Tetragonal Na2CdF2Cl2 from first principles

Na2CdF2Cl2 was derived from K2CdF2I2 (P4/mmm; itself a randomly generated crystal) by replacing I by Cl, then replacing K by Na.

The geometry is from r2SCAN+D3(BJ) (VASP, 520 eV cutoff) under symmetry constraints. Single-point runs followed with the hybrid PBE0 (Quantum ESPRESSO). Values from rev-vdW-DF2 (VASP) follow a separate relaxation.

Computing times, on virtual CPUs of a shared Intel Xeon server
Method | k-points | One run
r2SCAN+D3(BJ) (VASP) | 6×6×3 | not given
rev-vdW-DF2 (VASP) | 6×6×3 | not given
r2SCAN (VASP) | 6×6×3 | not given
PBE0 (Quantum ESPRESSO) | 3×3×2 | 3.6 min on 8 CPUs
One run is the wall time to compute the 7-atom cell from scratch, at fixed geometry with those k-points, plus any analysis of its bands, orbitals and charges, which differs between methods.

A machine-learned potential finds that this structure, once disturbed, distorts and gains at least 145 meV per atom. The PBE0 k-mesh misses a band edge, which was reached by a step of 0.19 eV along the r2SCAN+D3(BJ) bands.

Band gap (eV): r2SCAN+D3(BJ) gives 3.79, PBE0 gives 5.19, rev-vdW-DF2 gives 2.95
Formation energy (eV/atom): r2SCAN+D3(BJ) gives −2.130
Volume per atom (Å³): r2SCAN+D3(BJ) gives 23.45, rev-vdW-DF2 gives 24.13
Harmonic-mean electron mass (m_e): r2SCAN+D3(BJ) gives 0.496
Harmonic-mean hole mass (m_e): r2SCAN+D3(BJ) gives 1.14

In r2SCAN+D3(BJ) the gap is indirect; the valence edge is mainly Cl p.

At 0 K, the machine-learned potential PET-MAD-S 1.6+D3(BJ) finds it unstable, with imaginary vibration at the zone centre (down to 122i cm⁻¹).

The crystal is tetragonal (P4/mmm). Its primitive cell in extended XYZ format, in Å:
7
Lattice="4.3059 0 0 0 4.3059 0 0 0 8.8526" pbc="T T T"
F 0 2.153 4.426
F 2.153 0 4.426
Na 2.153 2.153 2.549
Na 2.153 2.153 6.304
Cd 0 0 4.426
Cl 0 0 1.859
Cl 0 0 6.994